Relaxed structures: Al0.375Ga0.625As0.0625P0.9375/GaP on GaP(110)

Each layer is strained to the substrate's lattice, and an alloy is one quasirandom cell.

A superlattice of the two layers (Al12As2Ga52P62), relaxed in r2SCAN:
128
Lattice="7.6863 0 0 0 10.87 0 0 0 30.853" pbc="T T T"
P 1.922 4.075 0.976
P 5.764 4.077 0.958
Al 0.001 5.438 0.974
Ga 3.841 5.44 0.974
P 1.922 9.505 0.962
P 5.765 9.505 0.975
Al 0.004 10.86 0.966
Al 3.839 10.86 0.969
Al 5.762 2.679 2.85
P 0.01 1.343 2.896
P 3.833 1.339 2.9
Al 1.924 2.72 2.906
P 0.007 6.803 2.903
P 3.835 6.802 2.903
Ga 1.923 8.167 2.902
Ga 5.763 8.153 2.912
Al -0.001 0.002 4.84
P 1.922 4.076 4.84
As 5.765 4.072 4.827
Ga 0.041 5.476 4.844
Ga 3.803 5.474 4.844
P 1.921 9.51 4.842
P 5.765 9.509 4.843
Ga 3.843 10.866 4.844
P 0.008 1.345 6.779
P 3.835 1.343 6.78
Ga 1.924 2.724 6.772
Ga 5.762 2.688 6.808
P 0.007 6.803 6.781
P 3.837 6.802 6.781
Ga 1.924 8.162 6.778
Ga 5.764 8.152 6.772
P 1.922 4.074 8.707
P 5.764 4.075 8.707
Al 0.003 5.438 8.705
Ga 3.841 5.438 8.704
P 1.921 9.507 8.706
P 5.765 9.506 8.705
Al 0.006 10.86 8.706
Al 3.837 10.857 8.709
P 0.009 1.344 10.636
P 3.834 1.341 10.638
Al 1.924 2.721 10.64
Al 5.762 2.681 10.6
P 0.007 6.801 10.635
P 3.837 6.8 10.633
Ga 1.924 8.163 10.636
Ga 5.763 8.153 10.642
Al -0.001 0.001 12.577
P 1.922 4.077 12.574
As 5.765 4.072 12.578
Ga 0.04 5.477 12.58
Ga 3.803 5.476 12.577
P 1.921 9.509 12.576
P 5.765 9.508 12.574
Ga 3.843 10.865 12.58
P 0.008 1.347 14.515
P 3.834 1.346 14.514
Ga 1.923 2.724 14.508
P 0.007 6.808 14.514
P 3.835 6.806 14.513
Ga 1.923 8.169 14.517
Ga 5.763 8.155 14.504
Ga 5.763 2.686 14.56
P 1.922 4.077 16.433
Ga 0.001 5.436 16.432
Ga 3.842 5.437 16.433
P 1.921 9.512 16.445
P 5.765 9.512 16.432
Ga 0.003 10.869 16.441
Ga 3.84 10.868 16.44
P 5.764 4.077 16.451
P 0 1.36 18.362
P 3.844 1.36 18.36
Ga 1.922 2.719 18.358
Ga 5.765 2.72 18.37
P 3.844 6.792 18.358
P 7.685 6.792 18.357
Ga 1.922 8.15 18.36
Ga 5.765 8.153 18.356
Ga 0 0.001 20.283
Ga 3.843 0.001 20.282
P 1.922 4.077 20.281
P 5.765 4.078 20.29
Ga 0 5.436 20.282
Ga 3.844 5.436 20.283
P 1.922 9.51 20.282
P 5.765 9.511 20.281
P 0 1.359 22.205
P 3.843 1.359 22.205
Ga 1.922 2.719 22.205
Ga 5.765 2.718 22.208
P 0 6.795 22.205
P 3.843 6.795 22.205
Ga 1.922 8.154 22.206
Ga 5.765 8.154 22.205
Ga 0 0 24.128
Ga 3.843 0.001 24.127
P 1.922 4.077 24.128
P 5.765 4.077 24.128
Ga 0 5.436 24.128
Ga 3.843 5.436 24.129
P 1.922 9.511 24.128
P 5.765 9.511 24.128
P 0 1.358 26.05
P 3.843 1.358 26.05
Ga 5.765 2.717 26.048
Ga 1.922 2.718 26.051
P 0 6.794 26.05
P 3.843 6.794 26.052
Ga 1.922 8.154 26.051
Ga 5.765 8.154 26.052
Ga 0 0.001 27.973
Ga 3.843 0.002 27.973
P 1.922 4.077 27.974
P 5.765 4.078 27.966
Ga 0 5.435 27.972
Ga 3.843 5.434 27.974
P 1.922 9.512 27.974
P 5.764 9.512 27.976
P -0.001 1.359 29.897
P 3.844 1.357 29.898
Ga 1.923 2.719 29.896
Ga 5.764 2.72 29.884
P 3.844 6.791 29.899
P 7.685 6.79 29.898
Ga 1.922 8.147 29.892
Ga 5.764 8.151 29.898
